Relaxed point defects in MoIr3 (Pm-3m)

Each is one defect in a periodic cell, named by the atoms that it adds and removes. Nearby atoms may have rearranged, and its site needn't be the most stable one. Unless it was free, the lattice is the bulk crystal's, which may come from another functional.

One Mo vacancy (Ir36Mo11), relaxed in r2SCAN:
47
Lattice="3.8642 7.7285 3.8642 3.8642 3.8642 -7.7285 -7.7285 3.8642 3.8642" pbc="T T T"
Ir 1.912 3.864 -5.776
Ir 3.863 5.814 -5.777
Ir 1.932 1.932 -3.864
Mo 0.004 3.864 -3.868
Ir 1.922 5.793 -3.862
Mo -0.042 7.736 -3.859
Mo 3.895 7.728 -3.895
Ir 5.777 9.643 -3.863
Ir -0.001 1.954 -1.952
Ir -1.932 3.864 -1.932
Ir 1.937 3.865 -1.935
Ir 0 5.795 -1.931
Ir 3.864 5.796 -1.932
Ir -1.919 7.727 -1.919
Ir 1.93 7.728 -1.93
Ir 0.001 9.658 -1.935
Ir 3.862 9.664 -1.922
Ir 1.935 11.592 -1.937
Ir -1.952 1.954 -0.001
Mo -0.006 3.805 -0.006
Mo -3.868 3.864 0.004
Ir -1.931 5.795 0
Ir 1.935 5.799 -0.001
Mo -3.859 7.736 -0.042
Mo 0 7.728 0
Mo 3.859 7.721 0.042
Ir -1.935 9.658 0.001
Ir 1.931 9.662 0
Mo 0.006 11.652 0.006
Ir 1.952 13.502 0.001
Ir -3.864 1.932 1.932
Ir -5.776 3.864 1.912
Ir -1.935 3.865 1.937
Ir 1.932 3.864 1.932
Ir -3.862 5.793 1.922
Ir -0.001 5.799 1.935
Ir -1.93 7.728 1.93
Ir 1.919 7.73 1.919
Ir 0 9.662 1.931
Ir -1.937 11.592 1.935
Ir 0.001 13.502 1.952
Ir -5.777 5.814 3.863
Ir -1.932 5.796 3.864
Mo -3.895 7.728 3.895
Mo 0.042 7.721 3.859
Ir -1.922 9.664 3.862
Ir -3.863 9.643 5.777

One Ir vacancy (Ir35Mo12), relaxed in r2SCAN:
47
Lattice="3.8642 7.7285 3.8642 3.8642 3.8642 -7.7285 -7.7285 3.8642 3.8642" pbc="T T T"
Mo 3.86 3.956 -7.632
Ir 0.019 5.795 -5.799
Mo 3.868 7.636 -3.961
Ir -1.923 5.797 -3.86
Ir 1.926 5.796 -3.869
Mo 0 7.728 -3.864
Ir 5.796 9.661 -3.864
Ir 3.861 9.631 -1.962
Ir -0.001 1.928 -1.922
Ir 1.932 3.864 -1.932
Ir -3.866 5.811 -1.931
Ir 0.002 5.767 -1.901
Ir 3.865 5.8 -1.942
Ir -1.927 7.735 -1.934
Ir 1.927 7.726 -1.935
Ir -0.019 9.662 -1.93
Ir -1.924 11.589 -1.932
Ir 1.932 11.593 -1.932
Ir 5.788 11.597 -1.932
Mo -3.863 7.822 -0.089
Ir -1.937 1.933 0.007
Ir -1.932 5.796 0
Ir 1.947 5.794 0
Mo 0.007 7.719 0.004
Mo 3.864 7.728 0
Ir -1.927 9.659 -0.007
Ir 1.939 9.662 0.003
Ir 5.781 9.663 0
Mo 0.004 11.605 0.012
Mo 3.861 11.586 0.002
Mo -0.001 3.77 0.089
Ir -5.791 3.867 1.935
Ir -1.937 3.858 1.934
Ir -3.866 5.825 1.901
Ir 0.002 5.781 1.931
Ir -1.923 7.724 1.931
Ir 1.924 7.722 1.934
Ir 0 9.661 1.932
Ir -1.924 11.599 1.931
Ir 1.923 11.597 1.934
Ir -5.79 5.797 3.869
Ir -1.942 5.795 3.86
Mo -3.861 7.736 3.863
Mo -0.004 7.716 3.852
Ir -1.939 9.659 3.861
Mo -0.007 11.602 3.86
Ir -3.861 9.691 5.826
